Relaxed point defects in Li2MgSnSe4 (Pc)

Each is one defect in a periodic cell, named by the atoms that it adds and removes. Nearby atoms may have rearranged, and its site needn't be the most stable one. Unless it was free, the lattice is the bulk crystal's, which may come from another functional.

One Se vacancy (Li12Mg6Se23Sn6, charge +2), loosely relaxed in r2SCAN+rVV10:
47
Lattice="-6.7662 7.1722 0.001 -6.7952 0 -8.4007 -6.7371 -7.1722 8.4027" pbc="T T T"
Se -12.715 6.027 -8.165
Mg -10.306 2.381 -6.326
Li -13.614 4.678 -6.26
Sn -7.087 0.787 -4.892
Li -10.326 -1.235 -4.198
Se -5.919 -1.247 -4.191
Sn -13.642 1.227 -4.188
Se -9.425 1.183 -4.199
Li -10.09 6.036 -4.204
Se -12.643 2.4 -2.186
Se -9.478 -2.443 -2.108
Mg -6.932 -2.444 -2.106
Mg -13.695 -2.251 -2.132
Li -10.102 2.392 -2.059
Se -9.279 4.789 -2.071
Li -17.125 2.353 -2.042
Mg -6.881 5.54 -2.004
Li -13.486 1.139 -0.083
Se -16.055 1.167 -0.074
Li -13.385 -5.899 0.043
Se -12.797 -1.287 0.048
Se -5.925 -1.349 -0.03
Sn -3.404 -1.288 0.049
Sn -10.265 -1.248 -0.023
Se -9.349 1.121 -0.05
Sn -16.906 -1.204 0.051
Se -2.437 1.058 0.172
Li -6.919 0.854 0.334
Se -12.746 2.444 2.005
Mg -10.038 -4.84 2.051
Se -16.105 -2.414 2.124
Se -9.396 -2.369 2.072
Li -6.856 -2.361 2.091
Mg -10.17 2.315 2.063
Se -6.044 2.345 2.077
Se -9.339 4.747 2.142
Se -12.656 -4.667 2.213
Li -13.616 -2.282 2.192
Sn -13.556 1.256 4.05
Se -6.048 -1.162 4.147
Se -9.323 -5.92 4.225
Se -12.622 -1.096 4.183
Li -10.057 -1.083 4.186
Se -9.371 1.324 4.267
Se -6.139 -4.738 6.226
Se -9.494 -2.399 6.321
Li -8.997 -4.833 6.454

One Se vacancy (Li12Mg6Se23Sn6, charge -2), loosely relaxed in r2SCAN+rVV10:
47
Lattice="-6.7662 7.1722 0.001 -6.7952 0 -8.4007 -6.7371 -7.1722 8.4027" pbc="T T T"
Li -13.498 4.808 -6.266
Se -12.588 2.376 -6.131
Mg -9.989 2.784 -5.837
Li -10.129 -1.098 -4.267
Li -10.12 5.998 -4.323
Se -5.824 -1.229 -4.223
Sn -7.289 1 -4.085
Sn -13.595 1.281 -4.115
Se -9.284 3.754 -3.487
Mg -7.021 4.481 -2.421
Mg -13.613 -2.334 -2.094
Mg -6.619 -2.274 -2.096
Se -9.271 -2.198 -2.122
Se -5.918 2.228 -2.13
Li -16.948 2.581 -2.144
Se -12.867 2.344 -1.936
Li -10.349 2.297 -1.888
Sn -17.157 -1.089 -0.269
Sn -3.056 -1.202 -0.197
Se -6.158 5.853 -0.246
Se -16.285 1.308 -0.071
Se -12.7 -1.254 0.046
Sn -10.155 -1.187 0.024
Li -13.62 -5.992 0.137
Se -5.738 -1.334 0.065
Li -13.73 1.093 0.132
Li -6.482 1.075 0.062
Se -9.229 1.181 0.077
Se -2.588 1.332 0.483
Se -16.116 -2.021 1.796
Se -9.31 -2.455 2.053
Li -13.589 -2.449 2.12
Li -6.725 -2.312 2.116
Se -12.747 2.392 2.148
Mg -10.142 2.469 2.133
Mg -10.331 -4.883 2.193
Se -9.257 4.826 2.175
Se -12.839 -4.852 2.279
Se -12.698 -1.147 4.144
Li -10.159 -1.137 4.081
Se -5.899 -1.102 4.247
Sn -13.575 1.22 4.245
Se -9.343 1.259 4.254
Se -9.332 -5.89 4.381
Se -9.389 -2.36 6.164
Se -5.947 -4.755 6.318
Li -10.136 -4.836 6.651

One Se vacancy (Li12Mg6Se23Sn6, charge +1, atomic moments summing to 0.6 μB), relaxed in r2SCAN+rVV10:
47
Lattice="-6.7662 7.1722 0.001 -6.7952 0 -8.4007 -6.7371 -7.1722 8.4027" pbc="T T T"
Se -12.713 5.964 -8.202
Mg -10.344 2.378 -6.213
Li -13.513 4.683 -6.125
Sn -7.334 0.482 -5.405
Li -10.317 -1.084 -4.159
Sn -13.634 1.219 -4.152
Li -10.14 6.03 -4.225
Se -5.879 -1.187 -4.115
Se -9.419 1.277 -4.131
Mg -6.899 -2.393 -2.154
Se -9.471 -2.409 -2.104
Mg -13.656 -2.265 -2.104
Se -12.702 2.393 -2.128
Li -17.093 2.377 -2.022
Li -10.153 2.4 -2.043
Se -9.288 4.807 -2.048
Mg -6.874 5.484 -2.048
Se -5.908 -1.38 0.001
Sn -10.252 -1.229 -0.013
Se -9.338 1.141 -0.029
Se -16.07 1.166 -0.043
Li -13.52 1.156 -0.048
Li -13.34 -5.88 0.061
Sn -3.387 -1.255 0.067
Sn -16.902 -1.21 0.054
Se -12.785 -1.242 0.054
Se -2.486 1.119 0.183
Li -6.901 0.841 0.285
Se -12.7 2.452 2.007
Mg -10.162 -4.834 2.06
Se -16.098 -2.421 2.107
Li -13.59 -2.382 2.149
Se -9.366 -2.383 2.059
Li -6.841 -2.365 2.11
Mg -10.122 2.346 2.09
Se -6.086 2.316 2.08
Se -12.682 -4.688 2.204
Se -9.311 4.795 2.178
Sn -13.546 1.252 4.029
Se -12.624 -1.108 4.144
Se -9.301 -5.92 4.205
Se -6.042 -1.175 4.167
Li -10.054 -1.099 4.164
Se -9.373 1.312 4.287
Se -6.119 -4.759 6.218
Se -9.454 -2.384 6.314
Li -8.97 -4.833 6.429

One Se vacancy (Li12Mg6Se23Sn6, charge -1, atomic moments summing to 0.6 μB), relaxed in r2SCAN+rVV10:
47
Lattice="-6.7662 7.1722 0.001 -6.7952 0 -8.4007 -6.7371 -7.1722 8.4027" pbc="T T T"
Li -13.572 4.892 -6.27
Mg -10.166 2.699 -6.039
Li -10.289 -1.301 -4.307
Li -10.09 5.889 -4.275
Se -5.852 -1.177 -4.205
Sn -13.655 1.296 -4.129
Sn -6.943 1.271 -3.999
Se -9.077 3.244 -3.676
Mg -7.03 4.573 -2.305
Mg -13.612 -2.301 -2.088
Se -9.334 -2.198 -2.134
Mg -6.72 -2.247 -2.09
Li -16.969 2.565 -2.108
Se -12.882 2.399 -1.983
Se -5.777 2.388 -1.963
Li -10.398 2.211 -1.903
Sn -3.094 -1.261 -0.27
Sn -17.138 -1.074 -0.231
Se -6.143 5.923 -0.182
Se -16.231 1.301 -0.058
Se -5.744 -1.296 0.02
Sn -10.176 -1.195 0.037
Se -12.717 -1.235 0.061
Li -13.681 1.124 0.111
Li -6.568 1.075 0.086
Se -9.248 1.173 0.067
Li -13.574 -5.956 0.156
Se -2.54 1.226 0.443
Se -16.15 -2.106 1.821
Li -13.618 -2.403 2.135
Se -9.278 -2.415 2.068
Li -6.706 -2.305 2.071
Mg -10.163 2.444 2.121
Se -9.304 4.818 2.093
Mg -10.19 -4.862 2.204
Se -12.764 2.393 2.167
Se -5.942 2.44 2.229
Se -12.712 -4.761 2.263
Li -10.188 -1.141 4.104
Se -12.75 -1.163 4.191
Se -5.979 -1.085 4.218
Sn -13.567 1.228 4.275
Se -9.397 1.274 4.267
Se -9.328 -5.956 4.398
Se -9.379 -2.328 6.192
Se -5.96 -4.728 6.341
Li -9.963 -4.801 6.656

One Li vacancy (Li11Mg6Se24Sn6, charge -1), relaxed in r2SCAN+rVV10:
47
Lattice="-6.7662 7.1722 0.001 -6.7952 0 -8.4007 -6.7371 -7.1722 8.4027" pbc="T T T"
Mg -10.216 2.322 -6.264
Li -13.601 4.782 -6.261
Se -5.978 -1.156 -4.215
Li -10.144 -0.996 -4.164
Sn -13.6 1.239 -4.186
Sn -6.874 1.219 -4.194
Li -10.161 5.982 -4.123
Se -9.369 1.435 -4.035
Se -12.619 2.378 -2.19
Se -9.37 -2.384 -2.086
Mg -6.78 -2.413 -2.12
Mg -13.539 -2.343 -2.122
Li -16.948 2.378 -2.092
Se -5.922 2.386 -2.139
Mg -6.881 4.773 -2.102
Se -9.434 4.655 -2.015
Se -9.418 1.217 -0.151
Li -13.473 1.142 -0.083
Li -13.541 -6.05 0.005
Se -12.71 -1.288 0.042
Se -5.969 -1.251 0.015
Sn -16.959 -1.225 0.008
Sn -10.159 -1.164 0.002
Sn -3.42 -1.216 -0.016
Li -6.857 1.137 -0.047
Se -16.079 1.154 -0.029
Se -2.564 1.177 0.008
Se -5.965 5.891 0.023
Mg -10.127 2.371 2.003
Se -12.736 -4.806 2.107
Mg -10.164 -4.819 2.075
Se -16.117 -2.396 2.089
Li -13.558 -2.393 2.137
Se -9.323 -2.386 2.082
Li -6.768 -2.371 2.119
Se -12.732 2.371 2.096
Se -6.007 2.357 2.075
Se -9.368 4.839 2.123
Se -9.321 -5.929 4.225
Se -12.712 -1.183 4.214
Li -10.138 -1.126 4.183
Se -5.934 -1.15 4.174
Sn -13.549 1.207 4.187
Se -9.35 1.283 4.187
Li -10.128 -4.798 6.334
Se -5.943 -4.795 6.278
Se -9.329 -2.373 6.308

One Mg vacancy (Li12Mg5Se24Sn6, charge -2), loosely relaxed in r2SCAN+rVV10:
47
Lattice="-6.7662 7.1722 0.001 -6.7952 0 -8.4007 -6.7371 -7.1722 8.4027" pbc="T T T"
Mg -10.166 2.385 -6.332
Li -13.515 4.813 -6.263
Sn -6.833 1.258 -4.251
Li -10.135 6.234 -4.29
Li -10.18 -1.137 -4.214
Se -5.97 -1.149 -4.18
Sn -13.582 1.193 -4.177
Se -9.4 1.264 -4.172
Mg -13.572 -2.397 -2.088
Se -9.404 -2.351 -2.101
Mg -6.84 -2.348 -2.112
Se -12.754 2.383 -2.091
Li -10.193 2.409 -2.081
Se -6.014 2.353 -2.087
Se -9.376 4.84 -2.142
Mg -6.768 4.809 -2.14
Li -16.888 2.339 -1.983
Se -12.749 -1.204 0.008
Sn -3.403 -1.21 -0.014
Sn -16.901 -1.123 -0.029
Li -6.793 1.105 0.011
Se -9.338 1.186 -0.032
Se -2.538 1.168 -0.036
Se -5.932 5.872 0.011
Li -13.423 -6.017 0.113
Se -5.947 -1.3 0.055
Sn -10.193 -1.23 0.067
Se -16.206 1.225 0.137
Li -13.687 1.166 0.076
Se -9.433 -2.54 2.002
Li -13.517 -2.455 2.105
Se -16.097 -2.37 2.065
Li -6.927 -2.436 2.134
Mg -10.152 2.352 2.091
Se -5.968 2.359 2.122
Se -9.291 4.794 2.068
Se -12.591 -4.805 2.194
Se -12.691 2.38 2.166
Se -9.328 -5.72 4.048
Li -10.098 -1.229 4.088
Se -5.951 -1.195 4.176
Se -12.7 -1.15 4.172
Sn -13.645 1.223 4.248
Se -9.32 1.243 4.242
Li -10.159 -4.858 6.227
Se -5.899 -4.803 6.311
Se -9.351 -2.421 6.31

One Mg vacancy (Li12Mg5Se24Sn6, charge -1, atomic moments summing to 0.6 μB), relaxed in r2SCAN+rVV10:
47
Lattice="-6.7662 7.1722 0.001 -6.7952 0 -8.4007 -6.7371 -7.1722 8.4027" pbc="T T T"
Mg -10.203 2.374 -6.323
Li -13.528 4.813 -6.244
Sn -6.813 1.253 -4.256
Li -10.179 -1.12 -4.232
Se -5.955 -1.148 -4.182
Sn -13.592 1.184 -4.171
Se -9.371 1.282 -4.178
Li -10.147 6.247 -4.236
Mg -13.565 -2.381 -2.116
Se -9.408 -2.357 -2.122
Mg -6.835 -2.347 -2.118
Se -12.769 2.373 -2.083
Li -10.193 2.411 -2.077
Se -5.997 2.366 -2.1
Se -9.379 4.848 -2.126
Mg -6.782 4.81 -2.125
Li -16.968 2.391 -1.998
Sn -16.949 -1.184 0.05
Se -12.755 -1.225 0
Sn -10.198 -1.22 0.025
Sn -3.418 -1.213 0.003
Li -6.778 1.106 0.003
Se -9.328 1.176 -0.024
Se -2.567 1.179 -0.039
Se -5.952 5.905 0.033
Li -13.484 -5.994 0.115
Se -5.958 -1.297 0.05
Se -16.136 1.222 0.137
Li -13.564 1.175 0.114
Se -9.443 -2.57 1.968
Li -13.497 -2.486 2.08
Li -6.908 -2.451 2.11
Se -16.086 -2.375 2.115
Mg -10.109 2.349 2.113
Se -5.996 2.365 2.131
Se -9.288 4.801 2.077
Se -12.495 -4.835 2.191
Se -12.65 2.391 2.165
Se -9.308 -5.671 3.935
Li -10.148 -1.247 4.094
Se -12.726 -1.172 4.164
Se -5.956 -1.201 4.151
Sn -13.613 1.215 4.213
Se -9.337 1.204 4.277
Li -10.168 -4.859 6.218
Se -5.959 -4.814 6.314
Se -9.355 -2.364 6.335

One Sn vacancy (Li12Mg6Se24Sn5, charge -4), loosely relaxed in r2SCAN+rVV10:
47
Lattice="-6.7662 7.1722 0.001 -6.7952 0 -8.4007 -6.7371 -7.1722 8.4027" pbc="T T T"
Mg -10.377 2.399 -6.521
Li -13.46 4.817 -6.249
Se -10.147 1.367 -4.255
Li -10.059 -1.104 -4.237
Se -6.145 -1.143 -4.248
Sn -12.897 1.27 -4.231
Li -10.479 5.998 -4.244
Mg -6.733 -2.341 -2.256
Li -16.849 2.311 -2.162
Mg -13.562 -2.373 -2.083
Se -9.384 -2.394 -2.06
Li -10.304 2.47 -2.065
Se -9.338 4.828 -2.14
Mg -6.714 4.687 -2.04
Se -12.841 2.385 -1.896
Se -5.948 2.403 -1.886
Li -6.841 0.991 -0.185
Se -2.485 1.139 -0.07
Se -9.38 1.152 -0.057
Se -5.942 -1.364 0.03
Sn -16.993 -1.171 0.008
Sn -10.212 -1.228 0.006
Sn -3.409 -1.215 -0.046
Se -16.079 1.193 0.022
Se -5.974 6.077 0.005
Se -12.756 -1.248 0.063
Li -13.55 1.123 0.13
Li -13.432 -5.856 0.205
Se -6.146 2.343 1.818
Se -16.12 -2.384 2.043
Se -9.288 4.793 2.022
Mg -10.389 -4.771 2.074
Li -13.5 -2.507 2.149
Li -6.74 -2.451 2.136
Se -9.298 -2.383 2.075
Se -12.611 2.329 2.187
Mg -9.98 2.305 2.174
Se -12.795 -4.79 2.266
Se -9.32 -5.886 4.192
Se -5.918 -1.319 4.197
Se -12.656 -1.177 4.223
Li -10.037 -1.006 4.196
Se -8.986 1.276 4.229
Sn -13.564 1.183 4.257
Li -10.289 -4.8 6.336
Se -5.9 -4.797 6.323
Se -9.337 -2.363 6.326

One Sn vacancy (Li12Mg6Se24Sn5, charge -3, atomic moments summing to 0.6 μB), relaxed in r2SCAN+rVV10:
47
Lattice="-6.7662 7.1722 0.001 -6.7952 0 -8.4007 -6.7371 -7.1722 8.4027" pbc="T T T"
Mg -10.364 2.416 -6.421
Li -13.555 5.065 -6.194
Li -10.314 -1.175 -4.242
Se -5.918 -0.94 -4.204
Sn -12.969 1.292 -4.198
Se -10.22 1.287 -4.2
Li -10.216 6.088 -4.193
Mg -6.768 -2.132 -2.206
Li -16.796 2.323 -2.16
Mg -13.584 -2.428 -2.083
Se -9.382 -2.354 -2.115
Se -6.008 2.219 -2.09
Mg -6.701 4.579 -2.123
Se -9.325 4.814 -2.088
Li -10.333 2.468 -2.041
Se -12.884 2.547 -1.934
Li -6.779 1.145 -0.053
Se -9.356 1.153 -0.055
Se -12.751 -1.28 0.045
Sn -16.966 -1.215 0.024
Sn -10.209 -1.219 -0.021
Sn -3.409 -1.187 -0.014
Se -16.068 1.152 0.01
Se -2.521 1.176 -0.028
Se -5.959 5.938 -0.046
Li -13.444 -5.956 0.089
Se -5.948 -1.262 0.084
Li -13.524 1.128 0.062
Se -9.352 -2.438 2.033
Se -6.145 2.567 1.956
Mg -10.389 -4.846 2.057
Li -13.461 -2.614 2.143
Li -6.795 -2.501 2.096
Se -16.071 -2.386 2.083
Se -12.59 2.309 2.146
Se -9.328 4.824 2.075
Se -12.822 -4.987 2.228
Mg -9.97 2.311 2.162
Se -9.262 -5.853 4.201
Se -6.069 -1.308 4.178
Se -12.631 -1.219 4.197
Li -9.992 -1.048 4.19
Sn -13.507 1.158 4.222
Se -8.987 1.27 4.222
Li -10.312 -4.852 6.337
Se -5.845 -4.827 6.289
Se -9.363 -2.432 6.344

One interstitial Se atom (Li12Mg6Se25Sn6, charge -2), loosely relaxed in r2SCAN+rVV10:
49
Lattice="-6.7662 7.1722 0.001 -6.7952 0 -8.4007 -6.7371 -7.1722 8.4027" pbc="T T T"
Mg -10.189 2.34 -6.428
Li -13.678 4.813 -6.219
Li -10.027 -1.026 -4.343
Se -6.051 -1.139 -4.181
Sn -13.549 1.244 -4.238
Sn -6.751 1.311 -4.176
Se -9.298 1.35 -4.231
Li -10.301 5.512 -4.114
Mg -13.701 -2.49 -2.347
Se -9.454 -2.397 -2.344
Mg -6.925 -2.292 -2.08
Li -16.903 2.303 -2.068
Li -10.268 2.379 -2.148
Se -5.829 2.414 -2.097
Se -12.787 2.473 -2.141
Mg -6.617 4.895 -2.089
Se -9.228 4.643 -1.994
Sn -10.374 -1.16 -0.309
Se -12.911 -1.243 -0.222
Se -9.323 1.181 -0.225
Li -13.649 1.146 -0.062
Se -2.559 1.129 -0.099
Sn -3.409 -1.262 -0.037
Li -6.76 1.122 -0.046
Li -13.5 -5.969 0.086
Se -5.957 -1.295 0.069
Se -16.174 1.316 0.188
Se -6.035 5.97 0.174
Sn -17.009 -1.075 0.252
Se -9.408 -2.246 1.691
Se -12.642 2.183 2.016
Mg -10.12 2.216 1.981
Se -16.036 -2.471 2.149
Li -13.457 -2.253 2.095
Se -5.976 2.445 2.06
Se -9.397 4.718 2.066
Se -12.607 -4.706 2.18
Li -6.796 -2.539 2.237
Mg -9.989 -4.738 2.454
Se -8.311 -3.508 4.099
Li -10.028 -1.308 4.126
Se -9.464 -6.579 4.24
Se -12.617 -1.105 4.194
Se -5.727 -1.025 4.161
Se -9.278 1.175 4.176
Sn -13.726 1.295 4.225
Li -9.94 -4.792 6.028
Se -5.863 -4.88 6.354
Se -9.49 -2.24 6.58

One interstitial Se atom (Li12Mg6Se25Sn6, charge -1, atomic moments summing to 0.7 μB), relaxed in r2SCAN+rVV10:
49
Lattice="-6.7662 7.1722 0.001 -6.7952 0 -8.4007 -6.7371 -7.1722 8.4027" pbc="T T T"
Mg -10.191 2.403 -6.378
Li -13.661 4.793 -6.215
Li -10.148 -1.05 -4.341
Se -6.028 -1.132 -4.197
Sn -13.575 1.206 -4.236
Se -9.343 1.33 -4.214
Sn -6.8 1.291 -4.174
Li -10.326 5.635 -4.085
Mg -13.729 -2.529 -2.298
Se -9.441 -2.371 -2.341
Li -10.259 2.453 -2.164
Mg -6.899 -2.324 -2.111
Li -16.872 2.342 -2.081
Se -12.784 2.424 -2.145
Se -5.863 2.381 -2.095
Mg -6.618 4.861 -2.059
Se -9.231 4.744 -2.02
Sn -10.325 -1.102 -0.326
Se -12.854 -1.281 -0.206
Se -9.314 1.235 -0.239
Li -13.625 1.098 -0.068
Se -5.955 -1.316 0.047
Sn -3.411 -1.228 -0.012
Li -6.757 1.095 -0.03
Se -2.566 1.169 -0.049
Li -13.519 -5.989 0.071
Se -16.148 1.316 0.138
Se -6.028 5.966 0.177
Sn -17.012 -1.063 0.255
Se -9.389 -2.22 1.689
Se -12.622 2.183 2.012
Mg -10.079 2.256 1.978
Li -6.82 -2.576 2.139
Li -13.461 -2.286 2.072
Se -5.982 2.409 2.075
Se -9.382 4.751 2.079
Se -12.644 -4.732 2.17
Se -16.042 -2.378 2.209
Mg -10.043 -4.692 2.313
Se -8.44 -3.609 4.104
Li -10.002 -1.297 4.133
Se -5.882 -1.14 4.128
Se -12.563 -1.215 4.187
Sn -13.502 1.179 4.199
Se -9.305 1.187 4.175
Se -9.299 -6.41 4.258
Li -10.019 -4.789 6.188
Se -5.84 -4.891 6.326
Se -9.491 -2.255 6.603

One interstitial Sn atom (Li12Mg6Se24Sn7, charge +4), loosely relaxed in r2SCAN+rVV10:
49
Lattice="-6.7662 7.1722 0.001 -6.7952 0 -8.4007 -6.7371 -7.1722 8.4027" pbc="T T T"
Li -13.587 4.865 -6.387
Mg -10.21 2.351 -6.244
Se -5.872 -0.957 -4.502
Li -10.035 -1.082 -4.344
Sn -13.636 1.249 -4.175
Sn -6.877 1.349 -4.202
Li -10.133 6.162 -4.215
Se -9.403 1.272 -4.092
Se -12.539 -1.001 -3.922
Mg -6.401 -2.09 -2.413
Li -17.052 2.305 -2.18
Se -9.406 4.818 -2.151
Mg -13.643 -2.396 -2.118
Se -6.033 2.407 -2.072
Mg -6.795 4.857 -2.149
Li -10.067 2.413 -2.005
Se -12.741 2.493 -1.979
Se -9.065 -2.537 -1.932
Li -13.65 -5.897 -0.059
Se -16.116 1.238 -0.054
Sn -7.624 -3.766 0.031
Se -5.959 -1.421 0.032
Sn -17.007 -1.346 0.018
Sn -3.311 -1.291 0.013
Sn -10.173 -1.163 -0.029
Li -13.423 0.692 0.045
Se -9.221 1.124 -0.046
Se -2.702 1.136 0.016
Se -5.967 6.08 -0.044
Se -12.617 -1.586 0.083
Li -6.661 1.128 0.083
Se -9.105 -2.557 1.911
Mg -10.058 2.294 2.033
Se -12.739 2.373 2.005
Mg -10.417 -4.9 2.077
Se -12.912 -4.649 2.082
Se -16.152 -2.348 2.136
Se -9.317 4.712 2.102
Li -13.669 -2.311 2.231
Se -5.997 2.452 2.205
Li -6.372 -2.209 2.454
Se -12.694 -1.112 4.128
Se -9.397 -5.789 4.21
Sn -13.672 1.201 4.196
Se -9.351 1.175 4.215
Li -10.195 -1.153 4.414
Se -5.945 -4.752 6.159
Li -10.272 -4.879 6.37
Se -9.383 -2.486 6.353

One interstitial Sn atom (Li12Mg6Se24Sn7, charge +2), loosely relaxed in r2SCAN+rVV10:
49
Lattice="-6.7662 7.1722 0.001 -6.7952 0 -8.4007 -6.7371 -7.1722 8.4027" pbc="T T T"
Mg -10.226 2.382 -6.297
Li -13.645 4.776 -6.267
Se -5.98 -1.23 -4.223
Li -10.232 -1.141 -4.221
Sn -6.928 1.072 -4.241
Sn -13.583 1.3 -4.211
Se -9.411 1.266 -4.156
Li -10.224 6.062 -4.216
Se -6 2.375 -2.179
Se -9.41 -2.388 -2.111
Mg -6.834 -2.375 -2.089
Mg -13.524 -2.292 -2.136
Li -17.029 2.427 -2.133
Se -12.705 2.406 -2.122
Li -10.181 2.414 -2.065
Se -9.456 4.84 -2.102
Mg -6.936 4.864 -2.061
Se -16.007 1.018 -0.315
Li -13.51 -6.08 -0.093
Sn -10.222 -1.183 -0.065
Li -13.462 1.099 -0.068
Sn -16.993 -1.287 0.004
Se -5.985 -1.236 0.022
Sn -3.459 -1.223 0.045
Se -9.334 1.171 -0.041
Se -12.742 -1.287 0.06
Li -6.8 1.11 0.096
Se -2.484 1.116 0.102
Se -5.979 5.886 0.056
Mg -9.947 -4.96 1.728
Se -9.337 -2.428 2.009
Se -12.799 2.422 2.03
Mg -10.211 2.39 2.01
Se -12.652 -4.837 2.114
Se -16.109 -2.36 2.108
Li -13.611 -2.378 2.102
Li -6.761 -2.32 2.127
Se -5.979 2.428 2.082
Se -9.368 4.789 2.103
Se -9.361 -5.827 4.122
Sn -11.147 -3.474 4.189
Se -12.717 -1.129 4.21
Se -5.991 -1.101 4.162
Li -9.922 -0.886 4.248
Sn -13.541 1.336 4.166
Se -9.318 1.449 4.19
Se -5.977 -4.746 6.283
Se -9.333 -2.501 6.332
Li -10.08 -5.015 6.513

One interstitial Sn atom (Li12Mg6Se24Sn7, charge +1, atomic moments summing to 0.6 μB), loosely relaxed in r2SCAN+rVV10:
49
Lattice="-6.7662 7.1722 0.001 -6.7952 0 -8.4007 -6.7371 -7.1722 8.4027" pbc="T T T"
Mg -10.218 2.38 -6.292
Li -13.645 4.775 -6.274
Se -5.998 -1.246 -4.229
Li -10.249 -1.142 -4.226
Sn -6.919 1.087 -4.24
Sn -13.591 1.301 -4.211
Se -9.431 1.253 -4.152
Li -10.249 6.01 -4.212
Se -9.404 -2.375 -2.131
Mg -6.839 -2.362 -2.09
Mg -13.532 -2.304 -2.103
Li -17.015 2.43 -2.118
Se -12.71 2.418 -2.125
Li -10.184 2.411 -2.069
Se -5.987 2.366 -2.144
Se -9.43 4.827 -2.092
Mg -6.894 4.854 -2.065
Se -15.988 1.033 -0.29
Li -13.507 -6.065 -0.09
Sn -10.225 -1.178 -0.073
Li -13.46 1.146 -0.052
Se -9.317 1.181 -0.05
Sn -16.984 -1.28 0.015
Se -5.979 -1.209 0.01
Sn -3.45 -1.221 0.04
Se -12.752 -1.226 0.061
Li -6.795 1.127 0.084
Se -2.489 1.124 0.091
Se -5.981 5.901 0.065
Mg -9.984 -4.98 1.761
Se -9.357 -2.43 2.009
Mg -10.228 2.398 1.994
Se -12.777 2.478 1.981
Se -12.679 -4.825 2.075
Se -16.087 -2.376 2.118
Li -13.584 -2.366 2.104
Li -6.771 -2.31 2.109
Se -5.973 2.423 2.079
Se -9.365 4.796 2.104
Se -9.436 -5.927 4.111
Sn -11.142 -3.501 4.19
Se -12.66 -1.204 4.22
Se -6.01 -1.105 4.174
Li -9.931 -0.906 4.237
Sn -13.547 1.328 4.172
Se -9.327 1.439 4.179
Se -9.351 -2.494 6.325
Se -5.942 -4.706 6.354
Li -10.068 -5.029 6.469

Se in place of one Li atom (Li11Mg6Se25Sn6, charge +3), relaxed in r2SCAN+rVV10:
48
Lattice="-6.7662 7.1722 0.001 -6.7952 0 -8.4007 -6.7371 -7.1722 8.4027" pbc="T T T"
Mg -10.262 2.529 -6.501
Li -13.504 4.812 -6.275
Se -9.425 1.116 -4.428
Sn -6.798 1.166 -4.389
Li -10.124 6.166 -4.406
Sn -13.423 1.124 -4.301
Se -5.885 -1.155 -4.237
Li -10.194 -1.369 -4.124
Se -12.296 2.359 -2.186
Se -9.66 2.381 -2.155
Se -9.198 -2.454 -2.077
Mg -13.703 -2.42 -2.129
Mg -6.623 -2.324 -2.106
Se -6.676 2.382 -2.133
Se -9.391 5.019 -2.079
Mg -6.705 5.009 -2.12
Li -16.937 2.366 -2.013
Li -13.501 -6.015 -0.02
Sn -10.228 -1.399 -0.04
Se -12.729 -1.307 -0.039
Sn -16.916 -1.147 -0.023
Se -2.557 1.104 -0.031
Se -15.953 1.188 -0.036
Se -5.988 -1.36 0.132
Li -6.749 1.002 0.057
Li -13.386 1.092 0.116
Se -9.343 1.085 0.115
Se -5.923 5.954 0.078
Sn -3.491 -1.211 0.214
Se -16.027 -2.331 2.045
Se -5.999 2.393 2.024
Mg -10.082 -4.822 2.061
Se -12.696 -4.727 2.062
Li -13.502 -2.316 2.121
Se -9.376 -2.328 2.128
Se -9.225 4.762 2.147
Li -6.869 -2.432 2.208
Se -12.738 2.408 2.17
Mg -10.202 2.408 2.276
Se -12.681 -1.098 4.149
Se -5.893 -1.256 4.205
Se -9.354 -5.817 4.291
Li -10.12 -1.054 4.253
Sn -13.575 1.26 4.266
Se -9.134 1.309 4.334
Se -5.9 -4.763 6.313
Se -9.484 -2.457 6.309
Li -10.365 -4.835 6.402

Se in place of one Li atom (Li11Mg6Se25Sn6, charge -1), loosely relaxed in r2SCAN+rVV10:
48
Lattice="-6.7662 7.1722 0.001 -6.7952 0 -8.4007 -6.7371 -7.1722 8.4027" pbc="T T T"
Li -13.604 4.762 -6.302
Mg -10.256 2.569 -5.893
Se -5.934 -1.317 -4.209
Sn -6.734 1.084 -4.17
Li -10.164 5.97 -4.233
Sn -13.649 1.199 -4.126
Li -10.207 -1.202 -4.047
Se -9.266 1.178 -3.983
Se -9.261 3.739 -2.829
Mg -6.845 4.548 -2.239
Mg -6.746 -2.496 -2.077
Mg -13.553 -2.425 -2.123
Se -5.742 2.211 -2.13
Li -17.056 2.322 -2.115
Se -12.626 2.281 -2.124
Se -9.336 -2.49 -2.023
Se -9.117 6.035 -1.88
Se -9.403 1.182 -0.158
Sn -16.95 -1.298 -0.058
Li -13.517 1.047 -0.056
Se -16.096 1.096 -0.149
Se -5.941 5.729 -0.072
Li -13.672 -6.238 -0.013
Se -12.702 -1.362 0.032
Sn -10.156 -1.199 0.012
Li -6.838 1.134 -0.014
Se -6.044 -1.294 0.097
Sn -3.548 -0.978 0.329
Se -2.668 1.39 0.392
Mg -10.166 -4.853 1.929
Mg -10.151 2.303 1.988
Se -12.738 -4.952 2.077
Li -13.486 -2.504 2.132
Se -9.357 -2.427 2.086
Se -16.019 -2.282 2.064
Se -12.732 2.32 2.068
Li -6.826 -2.456 2.177
Se -6.015 2.339 2.174
Se -9.371 4.771 2.188
Se -9.318 -5.86 4.089
Sn -13.564 1.125 4.139
Se -12.659 -1.239 4.165
Li -10.121 -1.18 4.192
Se -5.961 -1.191 4.186
Se -9.392 1.237 4.185
Se -6.035 -4.904 6.286
Se -9.325 -2.468 6.259
Li -9.927 -4.964 6.398
